Relaxed structures: Immm RbO(001) on F-43m SiC(100)

3 cells of RbO(001) on 8 of SiC(100), with [010] along [01-1]; the film is strained by +3.4% and −0.9% in the plane and −0.7% along its normal. The learned potential PET-MAD placed the film on the substrate, for up to three pairs of terminations. DFT then relaxed up to 6 Å on each side of the interface, with the rest of the substrate held and the rest of the film rigid, and the same atoms of each slab alone.

The interface (72 C, 36 O, 36 Rb and 72 Si atoms), relaxed in r2SCAN+rVV10:
216
Lattice="0 6.1523 0 -12.3046 0 0 0 0 57.6" pbc="T T F"
Si -10.776 1.548 6.834
Si -4.624 1.548 6.834
Si -7.7 4.625 6.834
Si -1.548 4.625 6.834
C -10.766 0.67 8.474
C -4.614 0.67 8.474
C -10.767 2.413 8.477
C -4.614 2.413 8.477
C -7.69 3.746 8.474
C -1.538 3.746 8.474
C -7.691 5.489 8.477
C -1.538 5.489 8.477
Si -9.23 0.002 9.414
Si -6.152 0.004 9.414
Si -3.078 0.002 9.414
Si 0 0.004 9.414
Si -9.229 3.081 9.414
Si -6.154 3.078 9.414
Si -3.076 3.081 9.414
Si -0.002 3.078 9.414
C -9.147 1.541 10.518
C -6.234 1.541 10.52
C -2.994 1.541 10.518
C -0.082 1.541 10.52
C -12.223 4.617 10.518
C -9.31 4.617 10.52
C -6.071 4.617 10.518
C -3.158 4.617 10.52
Si -10.767 1.541 11.581
Si -4.615 1.541 11.581
Si -7.691 4.617 11.581
Si -1.539 4.617 11.581
Si -7.691 1.54 11.651
Si -1.538 1.54 11.651
Si -10.767 4.616 11.651
Si -4.615 4.616 11.651
C -10.767 0.017 12.7
C -4.615 0.017 12.7
C -10.767 3.063 12.701
C -7.691 3.093 12.7
C -4.615 3.063 12.701
C -1.538 3.093 12.7
C -7.691 6.139 12.701
C -1.538 6.139 12.701
Si -9.229 0 13.786
Si -6.152 0 13.786
Si -3.076 0 13.786
Si 0 0 13.786
Si -9.229 3.076 13.786
Si -6.152 3.076 13.786
Si -3.076 3.076 13.786
Si 0 3.076 13.786
C -9.229 1.538 14.874
C -6.152 1.538 14.874
C -3.076 1.538 14.874
C 0 1.538 14.874
C -9.229 4.614 14.874
C -6.152 4.614 14.874
C -3.076 4.614 14.874
C 0 4.614 14.874
Si -10.767 1.538 15.962
Si -7.69 1.538 15.962
Si -4.614 1.538 15.962
Si -1.538 1.538 15.962
Si -10.767 4.614 15.962
Si -7.69 4.614 15.962
Si -4.614 4.614 15.962
Si -1.538 4.614 15.962
C -10.767 0 17.049
C -7.69 0 17.049
C -4.614 0 17.049
C -1.538 0 17.049
C -10.767 3.076 17.049
C -7.69 3.076 17.049
C -4.614 3.076 17.049
C -1.538 3.076 17.049
Si -9.229 0 18.137
Si -6.152 0 18.137
Si -3.076 0 18.137
Si 0 0 18.137
Si -9.229 3.076 18.137
Si -6.152 3.076 18.137
Si -3.076 3.076 18.137
Si 0 3.076 18.137
C -9.229 1.538 19.224
C -6.152 1.538 19.224
C -3.076 1.538 19.224
C 0 1.538 19.224
C -9.229 4.614 19.224
C -6.152 4.614 19.224
C -3.076 4.614 19.224
C 0 4.614 19.224
Si -10.767 1.538 20.312
Si -7.69 1.538 20.312
Si -4.614 1.538 20.312
Si -1.538 1.538 20.312
Si -10.767 4.614 20.312
Si -7.69 4.614 20.312
Si -4.614 4.614 20.312
Si -1.538 4.614 20.312
C -10.751 0 21.402
C -7.707 0 21.401
C -4.6 0 21.4
C -1.552 0 21.401
C -10.782 3.076 21.402
C -7.677 3.076 21.401
C -4.63 3.076 21.4
C -1.522 3.076 21.401
Si -6.154 0 22.448
Si -3.076 3.075 22.447
Si 0.001 -0.001 22.451
Si -9.229 3.076 22.452
Si -6.153 3.078 22.527
Si 0.001 3.078 22.531
Si -9.229 6.151 22.532
Si -3.076 6.151 22.526
C -6.154 1.453 23.581
C -0.001 1.452 23.585
C -9.229 1.624 23.586
C -3.077 1.622 23.58
C -9.23 4.526 23.589
C -3.076 4.526 23.58
C -12.303 4.702 23.588
C -6.154 4.702 23.582
Si -10.768 1.539 24.697
Si -7.689 1.54 24.692
Si -4.615 1.538 24.688
Si -1.542 1.536 24.691
Si -10.767 4.614 24.705
Si -7.689 4.614 24.697
Si -4.614 4.614 24.687
Si -1.54 4.614 24.693
C -10.063 0.002 25.632
C -8.385 0.001 25.625
C -11.473 3.076 25.631
C -6.986 3.077 25.623
C -5.308 3.078 25.616
C -0.847 3.076 25.622
C -3.92 6.151 25.614
C -2.241 6.151 25.619
Si -9.213 0.067 27.287
Si -0.023 3.012 27.286
Si -6.135 3.055 27.278
Si -3.089 6.146 27.275
Rb -6.821 1.291 30.4
Rb -10.91 1.449 30.401
Rb -2.697 1.715 30.412
O -8.87 0.697 32.127
O -4.733 0.748 32.089
O -0.671 0.776 32.082
O -8.85 2.166 32.081
O -4.785 2.215 32.105
O -0.638 2.244 32.132
Rb -8.859 4.52 33.53
Rb -4.757 4.553 33.529
Rb -0.653 4.573 33.532
Rb -10.908 1.469 33.797
Rb -6.808 1.466 33.793
Rb -2.709 1.474 33.794
O -10.91 3.799 35.408
O -6.805 3.794 35.408
O -2.705 3.808 35.4
O -10.906 5.29 35.408
O -6.808 5.285 35.402
O -2.707 5.298 35.41
Rb -10.908 1.468 37.148
Rb -6.807 1.468 37.148
Rb -2.705 1.468 37.148
Rb -8.858 4.545 37.12
Rb -4.756 4.545 37.12
Rb -0.654 4.545 37.12
O -8.857 0.709 38.878
O -4.756 0.709 38.878
O -0.654 0.709 38.878
O -8.858 2.229 38.878
O -4.756 2.229 38.878
O -0.654 2.229 38.878
Rb -10.908 1.468 40.608
Rb -6.807 1.468 40.608
Rb -2.705 1.468 40.608
Rb -8.857 4.545 40.636
Rb -4.756 4.545 40.636
Rb -0.654 4.545 40.636
O -10.908 3.785 42.366
O -6.807 3.785 42.366
O -2.705 3.785 42.366
O -10.908 5.305 42.366
O -6.807 5.305 42.366
O -2.705 5.305 42.366
Rb -10.908 1.468 44.124
Rb -6.807 1.468 44.124
Rb -2.705 1.468 44.124
Rb -8.858 4.545 44.096
Rb -4.756 4.545 44.096
Rb -0.654 4.545 44.096
O -8.862 0.71 45.843
O -4.76 0.71 45.843
O -0.658 0.71 45.843
O -8.858 2.219 45.845
O -4.756 2.219 45.845
O -0.655 2.219 45.845
Rb -8.863 4.545 47.474
Rb -4.761 4.545 47.474
Rb -0.66 4.545 47.474
Rb -10.909 1.466 47.665
Rb -6.807 1.466 47.665
Rb -2.706 1.466 47.665
O -10.917 3.787 49.204
O -6.815 3.787 49.204
O -2.714 3.787 49.204
O -10.916 5.299 49.206
O -6.814 5.299 49.206
O -2.713 5.299 49.206
Rb -8.867 4.537 50.795
Rb -4.766 4.537 50.795
Rb -0.664 4.537 50.795

The strained slab of Immm RbO(001) alone (36 O and 36 Rb atoms), relaxed in r2SCAN+rVV10:
72
Lattice="0 6.1523 0 -12.3046 0 0 0 0 33.6" pbc="T T F"
Rb -10.916 1.453 6.654
Rb -6.814 1.453 6.654
Rb -2.713 1.453 6.654
O -8.865 0.704 8.201
O -4.763 0.703 8.2
O -0.661 0.704 8.201
O -8.864 2.21 8.198
O -4.763 2.208 8.198
O -0.661 2.209 8.198
Rb -8.857 4.533 9.741
Rb -4.755 4.533 9.741
Rb -0.653 4.533 9.741
Rb -10.914 1.459 9.964
Rb -6.813 1.459 9.964
Rb -2.711 1.459 9.963
O -10.906 3.784 11.573
O -6.804 3.784 11.573
O -2.702 3.784 11.573
O -10.906 5.285 11.573
O -6.804 5.285 11.572
O -2.703 5.285 11.572
Rb -10.904 1.459 13.326
Rb -6.802 1.459 13.326
Rb -2.701 1.459 13.326
Rb -8.853 4.535 13.298
Rb -4.752 4.535 13.298
Rb -0.65 4.535 13.298
O -8.853 0.699 15.056
O -4.752 0.699 15.056
O -0.65 0.699 15.056
O -8.853 2.219 15.056
O -4.752 2.219 15.056
O -0.65 2.219 15.056
Rb -10.904 1.459 16.786
Rb -6.802 1.459 16.786
Rb -2.701 1.459 16.786
Rb -8.853 4.535 16.814
Rb -4.752 4.535 16.814
Rb -0.65 4.535 16.814
O -10.904 3.776 18.544
O -6.802 3.776 18.544
O -2.701 3.776 18.544
O -10.904 5.295 18.544
O -6.802 5.295 18.544
O -2.701 5.295 18.544
Rb -10.904 1.459 20.302
Rb -6.802 1.459 20.302
Rb -2.701 1.459 20.302
Rb -8.853 4.535 20.274
Rb -4.752 4.535 20.274
Rb -0.65 4.535 20.274
O -8.857 0.701 22.021
O -4.756 0.701 22.021
O -0.654 0.701 22.021
O -8.854 2.209 22.023
O -4.752 2.209 22.023
O -0.65 2.209 22.023
Rb -8.858 4.536 23.652
Rb -4.757 4.536 23.652
Rb -0.655 4.536 23.652
Rb -10.905 1.456 23.843
Rb -6.803 1.456 23.843
Rb -2.701 1.456 23.843
O -10.913 3.777 25.382
O -6.811 3.777 25.382
O -2.709 3.777 25.382
O -10.912 5.29 25.385
O -6.81 5.29 25.385
O -2.708 5.29 25.385
Rb -8.863 4.527 26.974
Rb -4.761 4.527 26.974
Rb -0.66 4.527 26.974

The interface (72 C, 36 O, 36 Rb and 72 Si atoms), relaxed in r2SCAN+rVV10:
216
Lattice="0 6.1523 0 -12.3046 0 0 0 0 56" pbc="T T F"
C -10.768 0.035 6.737
C -4.616 0.035 6.737
C -7.692 3.111 6.737
C -1.54 3.111 6.737
Si -12.042 0.003 7.896
Si -9.495 0.005 7.894
Si -5.89 0.003 7.896
Si -3.343 0.005 7.894
Si -8.966 3.08 7.896
Si -6.419 3.081 7.894
Si -2.813 3.08 7.896
Si -0.267 3.081 7.894
C -9.226 1.54 8.945
C -6.156 1.541 8.945
C -3.073 1.54 8.945
C -0.004 1.541 8.945
C -12.302 4.617 8.945
C -9.232 4.617 8.945
C -6.149 4.617 8.945
C -3.08 4.617 8.945
Si -7.69 1.529 10.046
Si -1.537 1.529 10.046
Si -10.766 1.551 10.043
Si -4.614 1.551 10.043
Si -10.766 4.606 10.046
Si -7.69 4.627 10.043
Si -4.614 4.606 10.046
Si -1.538 4.627 10.043
C -10.768 0.002 11.118
C -7.691 0.002 11.123
C -4.616 0.002 11.118
C -1.538 0.002 11.123
C -10.767 3.078 11.123
C -7.692 3.078 11.118
C -4.614 3.078 11.123
C -1.54 3.078 11.118
Si -9.23 0 12.214
Si -6.152 0 12.215
Si -3.078 0 12.214
Si 0 0 12.215
Si -9.228 3.077 12.215
Si -6.154 3.076 12.214
Si -3.076 3.077 12.215
Si -0.002 3.076 12.214
C -9.229 1.538 13.293
C -6.152 1.538 13.293
C -3.076 1.538 13.293
C 0 1.538 13.293
C -9.229 4.614 13.293
C -6.152 4.614 13.293
C -3.076 4.614 13.293
C 0 4.614 13.293
Si -10.767 1.538 14.381
Si -7.69 1.538 14.381
Si -4.614 1.538 14.381
Si -1.538 1.538 14.381
Si -10.767 4.614 14.381
Si -7.69 4.614 14.381
Si -4.614 4.614 14.381
Si -1.538 4.614 14.381
C -10.767 0 15.469
C -7.69 0 15.469
C -4.614 0 15.469
C -1.538 0 15.469
C -10.767 3.076 15.469
C -7.69 3.076 15.469
C -4.614 3.076 15.469
C -1.538 3.076 15.469
Si -9.229 0 16.556
Si -6.152 0 16.556
Si -3.076 0 16.556
Si 0 0 16.556
Si -9.229 3.076 16.556
Si -6.152 3.076 16.556
Si -3.076 3.076 16.556
Si 0 3.076 16.556
C -9.229 1.538 17.644
C -6.152 1.538 17.644
C -3.076 1.538 17.644
C 0 1.538 17.644
C -9.229 4.614 17.644
C -6.152 4.614 17.644
C -3.076 4.614 17.644
C 0 4.614 17.644
Si -10.767 1.538 18.731
Si -7.69 1.538 18.731
Si -4.614 1.538 18.731
Si -1.538 1.538 18.731
Si -10.767 4.614 18.731
Si -7.69 4.614 18.731
Si -4.614 4.614 18.731
Si -1.538 4.614 18.731
C -10.767 0 19.819
C -7.69 0 19.819
C -4.614 0 19.819
C -1.538 0 19.819
C -10.767 3.076 19.819
C -7.69 3.076 19.819
C -4.614 3.076 19.819
C -1.538 3.076 19.819
Si -6.151 0.005 20.91
Si -0.001 0.003 20.903
Si -9.227 3.082 20.907
Si -6.151 3.072 20.913
Si -3.078 3.08 20.912
Si -0.001 3.072 20.906
Si -3.078 6.148 20.909
Si -9.227 6.15 20.905
C -9.225 1.538 21.988
C -6.15 1.536 22.009
C -3.079 1.536 21.995
C -0.002 1.534 21.992
C -9.226 4.619 21.996
C -6.15 4.618 21.997
C -3.079 4.617 22.006
C -0.003 4.616 21.987
Si -10.758 1.534 23.071
Si -7.701 1.538 23.092
Si -4.603 1.535 23.101
Si -1.546 1.531 23.082
Si -10.775 4.619 23.073
Si -7.681 4.622 23.087
Si -4.625 4.619 23.1
Si -1.528 4.616 23.087
C -10.768 3.076 24.146
C -10.768 0.002 24.167
C -7.693 0.001 24.193
C -4.614 0 24.21
C -1.534 0 24.186
C -7.694 3.084 24.171
C -4.613 3.078 24.187
C -1.534 3.07 24.164
Si -12.293 2.826 25.215
Si -9.245 3.323 25.22
Si -3.059 3.31 25.246
Si -12.294 0.246 25.251
Si -6.162 0.252 25.285
Si -6.163 2.847 25.253
Si -9.243 5.91 25.255
Si -3.062 5.902 25.277
C -12.24 1.553 26.388
C -6.224 1.565 26.432
C -9.345 4.601 26.39
C -2.962 4.591 26.421
Rb -8.582 2.807 28.738
Rb -4.536 3.092 28.732
Rb -0.459 3.443 28.73
O -10.705 2.425 30.603
O -6.553 2.356 30.648
O -2.46 2.478 30.581
O -6.588 3.789 30.573
O -10.648 3.853 30.6
O -2.499 3.911 30.631
Rb -6.564 0.019 31.979
Rb -10.669 0.065 31.975
Rb -2.47 0.104 31.975
Rb -8.624 3.13 32.255
Rb -4.523 3.143 32.261
Rb -0.425 3.157 32.253
O -8.616 0.799 33.857
O -4.519 0.811 33.867
O -0.412 0.825 33.867
O -8.62 5.464 33.871
O -4.511 5.476 33.87
O -0.416 5.489 33.858
Rb -10.668 0.07 35.576
Rb -6.566 0.07 35.576
Rb -2.465 0.07 35.576
Rb -8.617 3.146 35.604
Rb -4.515 3.146 35.604
Rb -0.414 3.146 35.604
O -10.668 2.387 37.334
O -6.566 2.387 37.334
O -2.464 2.387 37.334
O -10.668 3.907 37.334
O -6.566 3.907 37.334
O -2.465 3.907 37.334
Rb -10.668 0.07 39.092
Rb -6.566 0.07 39.092
Rb -2.464 0.07 39.092
Rb -8.617 3.146 39.065
Rb -4.515 3.146 39.065
Rb -0.414 3.146 39.065
O -8.617 0.83 40.822
O -4.515 0.83 40.822
O -0.414 0.83 40.822
O -8.617 5.463 40.823
O -4.515 5.463 40.823
O -0.414 5.463 40.823
Rb -10.668 0.07 42.553
Rb -6.566 0.07 42.553
Rb -2.465 0.07 42.553
Rb -8.617 3.146 42.58
Rb -4.515 3.146 42.58
Rb -0.414 3.146 42.58
O -10.672 2.388 44.3
O -6.57 2.388 44.3
O -2.469 2.388 44.3
O -10.668 3.897 44.301
O -6.566 3.897 44.301
O -2.465 3.897 44.301
Rb -10.673 0.071 45.93
Rb -6.571 0.071 45.93
Rb -2.47 0.071 45.93
Rb -8.617 3.144 46.121
Rb -4.516 3.144 46.121
Rb -0.414 3.144 46.121
O -8.624 0.825 47.663
O -4.523 0.825 47.663
O -0.421 0.825 47.663
O -8.625 5.464 47.66
O -4.524 5.464 47.66
O -0.422 5.464 47.66
Rb -10.677 0.062 49.252
Rb -6.576 0.062 49.252
Rb -2.474 0.062 49.252
